Relaxed crystal structures

CuAl2Si4O12 (C2), relaxed in r2SCAN:
{"group": "C2", "cell": {"a": 12.812, "b": 13.825, "c": 9.248, "beta": 91.59}, "sites": [["Cu", "4c", 0.1327, 0, 0.0938], ["Al", "4c", 0.0187, 0.8926, 0.6758], ["Al", "4c", 0.2126, 0.111, 0.872], ["Si", "4c", 0.0118, 0.1096, 0.6738], ["Si", "4c", 0.0915, 0.7589, 0.1099], ["Si", "4c", 0.0932, 0.2336, 0.1051], ["Si", "4c", 0.2138, 0.8815, 0.8865], ["O", "2a", 0, 0.2753, 0], ["O", "2a", 0, 0.721, 0], ["O", "2b", 0, 0.1143, 0.5], ["O", "2b", 0, 0.9116, 0.5], ["O", "4c", 0.036, 0.0084, 0.2502], ["O", "4c", 0.0516, 0.7983, 0.2575], ["O", "4c", 0.0537, 0.2009, 0.2613], ["O", "4c", 0.132, 0.116, 0.7223], ["O", "4c", 0.138, 0.1348, 0.0312], ["O", "4c", 0.1428, 0.8584, 0.0319], ["O", "4c", 0.147, 0.879, 0.7418], ["O", "4c", 0.18, 0.6803, 0.1245], ["O", "4c", 0.1832, 0.3148, 0.1154], ["O", "4c", 0.2389, 0.9927, 0.9392]]}

Li2CuRe3O12 (P-1), relaxed in r2SCAN:
{"group": "P-1", "cell": {"a": 10.602, "b": 10.772, "c": 10.573, "alpha": 94.11, "beta": 94.26, "gamma": 94.27}, "sites": [["Cu", "2i", 0.1192, 0.3388, 0.8772], ["Li", "2i", 0.3263, 0.8781, 0.1089], ["Li", "2i", 0.872, 0.1053, 0.3327], ["Re", "2i", 0.3327, 0.0927, 0.8686], ["Re", "2i", 0.0928, 0.873, 0.3225], ["Re", "2i", 0.8844, 0.3314, 0.101], ["O", "2i", 0.2511, 0.227, 0.8679], ["O", "2i", 0.2381, 0.898, 0.2612], ["O", "2i", 0.8891, 0.2485, 0.2348], ["O", "2i", 0.0303, 0.3322, 0.0357], ["O", "2i", 0.3027, 0.0167, 0.0029], ["O", "2i", -0.0008, -0.0079, 0.2857], ["O", "2i", 0.9825, 0.2671, 0.7457], ["O", "2i", 0.2318, 0.7373, 1.0107], ["O", "2i", 0.7172, 1.0051, 0.2649], ["O", "2i", 0.1475, 0.5154, 0.8579], ["O", "2i", 0.5066, 0.8672, 0.1309], ["O", "2i", 0.8868, 0.1325, 0.5145]]}

Li5Cu3Re8O32 (P3), relaxed in r2SCAN:
{"group": "P3", "cell": {"a": 14.24, "c": 9.941}, "sites": [["Cu", "3d", 0.544, 0.8644, 0.1043], ["Li", "3d", 0.4582, 0.1356, 0.8674], ["Li", "1b", "1/3", "2/3", 0.6694], ["Li", "1c", "2/3", "1/3", 0.3003], ["Re", "3d", 0.3218, 0.8542, 0.8882], ["Re", "3d", 0.6764, 0.147, 0.0798], ["Re", "1b", "1/3", "2/3", 0.3038], ["Re", "1c", "2/3", "1/3", 0.6656], ["O", "1b", "1/3", "2/3", 0.4775], ["O", "1c", "2/3", "1/3", 0.4921], ["O", "3d", 0.6371, 0.0163, 0.1345], ["O", "3d", 0.3635, 0.9843, 0.8329], ["O", "3d", 0.4217, 0.855, 0.9891], ["O", "3d", 0.574, 0.1451, -0.0154], ["O", "3d", 0.6022, 0.7958, 0.9835], ["O", "3d", 0.4033, 0.2081, -0.0173], ["O", "3d", 0.4617, 0.7607, 0.2444], ["O", "3d", 0.5418, 0.2344, 0.7238], ["O", "3d", 0.2976, 0.7692, 0.7525], ["O", "3d", 0.7018, 0.2306, 0.2171]]}

CuReO4 (P-1), no spin, relaxed in r2SCAN:
{"group": "P-1", "cell": {"a": 10.586, "b": 10.682, "c": 10.64, "alpha": 93.25, "beta": 93.36, "gamma": 92.23}, "sites": [["Cu", "2i", 0.105, 0.3328, 0.8694], ["Cu", "2i", 0.3291, 0.8731, 0.1049], ["Cu", "2i", 0.8659, 0.1072, 0.3323], ["Re", "2i", 0.326, 0.0894, 0.8695], ["Re", "2i", 0.0934, 0.8725, 0.3235], ["Re", "2i", 0.8788, 0.3249, 0.0932], ["O", "2i", 0.2496, 0.2301, 0.8566], ["O", "2i", 0.2408, 0.8822, 0.259], ["O", "2i", 0.8725, 0.2555, 0.2371], ["O", "2i", 0.014, 0.281, 0.0191], ["O", "2i", 0.2771, 0.014, 0.0004], ["O", "2i", 0.0016, -0.0053, 0.2746], ["O", "2i", 0.984, 0.2696, 0.7278], ["O", "2i", 0.2542, 0.7248, 1.0035], ["O", "2i", 0.7121, 1.0083, 0.2652], ["O", "2i", 0.1168, 0.5123, 0.882], ["O", "2i", 0.5108, 0.8806, 0.1131], ["O", "2i", 0.8873, 0.1168, 0.5124]]}

Cu2BeRe4O16 (I4122), relaxed in r2SCAN:
{"group": "I4_122", "cell": {"a": 14.407, "c": 17.617}, "sites": [["Be", "4a", 0, 0, 0], ["Cu", "8f", 0.8475, 0.25, 0.125], ["Re", "16g", 0.2079, 0.961, 0.0587], ["O", "16g", 0.0918, 0.0004, 0.0533], ["O", "16g", 0.215, 0.8705, 0.124], ["O", "16g", 0.2415, 0.9197, 0.9702], ["O", "16g", 0.2788, 0.0488, 0.0859]]}

Li2CuRe3O12 (I422), relaxed in r2SCAN:
{"group": "I422", "cell": {"a": 17.248, "c": 16.958}, "sites": [["Cu", "8j", 0.3956, 0.8956, 0.25], ["Li", "16k", 0.247, 0.1036, 0.3931], ["Re", "8j", 0.1019, 0.6019, 0.25], ["Re", "16k", 0.1013, 0.2471, 0.397], ["O", "16k", 0.221, 0.9943, 0.3824], ["O", "16k", 0.9938, 0.3854, 0.2206], ["O", "16k", 0.3842, 0.2307, 0.9951], ["O", "16k", 0.1611, 0.1714, 0.3701], ["O", "16k", 0.1719, 0.3779, 0.1604], ["O", "16k", 0.3782, 0.1632, 0.1721]]}

Li5Cu3Re8O32 (P3), relaxed in HSE06:
{"group": "P3", "cell": {"a": 14.466, "c": 9.925}, "sites": [["Cu", "3d", 0.5508, 0.8661, 0.1043], ["Li", "3d", 0.4615, 0.1346, 0.8618], ["Li", "1b", "1/3", "2/3", 0.6677], ["Li", "1c", "2/3", "1/3", 0.2932], ["Re", "3d", 0.328, 0.8592, 0.8817], ["Re", "3d", 0.6762, 0.1455, 0.0743], ["Re", "1b", "1/3", "2/3", 0.3017], ["Re", "1c", "2/3", "1/3", 0.6588], ["O", "1b", "1/3", "2/3", 0.4745], ["O", "1c", "2/3", "1/3", 0.486], ["O", "3d", 0.6464, 0.0199, 0.1274], ["O", "3d", 0.3648, 0.9858, 0.8268], ["O", "3d", 0.4266, 0.8638, 0.9824], ["O", "3d", 0.5737, 0.1366, 0.9781], ["O", "3d", 0.5966, 0.7879, 0.9749], ["O", "3d", 0.4109, 0.2094, 0.9792], ["O", "3d", 0.4573, 0.7614, 0.2433], ["O", "3d", 0.5471, 0.2318, 0.7173], ["O", "3d", 0.3088, 0.7771, 0.7468], ["O", "3d", 0.6936, 0.2251, 0.2112]]}

Li5Cu3Re8O32 (P2/m), relaxed in r2SCAN:
{"group": "P2/m", "cell": {"a": 8.498, "b": 5.819, "c": 13.014, "beta": 89.83}, "sites": [["Li", "1a", 0, 0, 0], ["Li", "1c", 0, 0, 0.5], ["Cu", "2m", -0.0021, 0, 0.2498], ["Cu", "1e", 0.5, 0.5, 0], ["Li", "1h", 0.5, 0.5, 0.5], ["Li", "2n", 0.4998, 0.5, 0.2521], ["Re", "2m", 0.353, 0, 0.1279], ["Re", "2m", 0.354, 0, 0.6251], ["Re", "2n", 0.8525, 0.5, 0.1227], ["Re", "2n", 0.8553, 0.5, 0.6225], ["O", "2m", 0.2404, 0, 0.0179], ["O", "2m", 0.2287, 0, 0.2338], ["O", "2m", 0.2393, 0, 0.5164], ["O", "2m", 0.2326, 0, 0.7324], ["O", "2n", 0.7296, 0.5, 0.0166], ["O", "2n", 0.7388, 0.5, 0.2327], ["O", "2n", 0.736, 0.5, 0.5161], ["O", "2n", 0.7406, 0.5, 0.7318], ["O", "4o", 0.4714, 0.2452, 0.1284], ["O", "4o", 0.4722, 0.2441, 0.6259], ["O", "4o", 0.971, 0.2546, 0.1224], ["O", "4o", 0.9742, 0.2551, 0.6227]]}

Li5Cu3Re8O32 (P2), relaxed in r2SCAN:
{"group": "P2", "cell": {"a": 8.36, "b": 8.439, "c": 16.748, "beta": 89.95}, "sites": [["Cu", "1a", 0, 0.198, 0], ["Li", "1c", 0.5, 0.7265, 0], ["Li", "1b", 0, 0.177, 0.5], ["Li", "1d", 0.5, 0.7046, 0.5], ["Cu", "2e", -0.002, 0.6973, 0.2487], ["Li", "2e", 0.4979, 0.2257, 0.2494], ["Re", "2e", 0.2484, -0.0367, 0.8685], ["Re", "2e", 0.2587, -0.0495, 0.3676], ["Re", "2e", 0.7525, 0.4625, 0.8824], ["Re", "2e", 0.7601, 0.45, 0.3813], ["O", "2e", 0.0972, 0.0657, 0.9179], ["O", "2e", 0.1629, 0.8351, 0.7993], ["O", "2e", 0.3712, 0.0963, 0.8198], ["O", "2e", 0.3583, 0.8557, 0.9368], ["O", "2e", 0.1199, 0.0476, 0.4262], ["O", "2e", 0.16, 0.8305, 0.2992], ["O", "2e", 0.3737, 0.0874, 0.3169], ["O", "2e", 0.3802, 0.835, 0.4271], ["O", "2e", 0.6277, 0.5935, 0.9312], ["O", "2e", 0.6447, 0.355, 0.8132], ["O", "2e", 0.9034, 0.5672, 0.8341], ["O", "2e", 0.838, 0.334, 0.9514], ["O", "2e", 0.6465, 0.573, 0.4409], ["O", "2e", 0.6379, 0.3536, 0.314], ["O", "2e", 0.9002, 0.5623, 0.3295], ["O", "2e", 0.8578, 0.3126, 0.44]]}
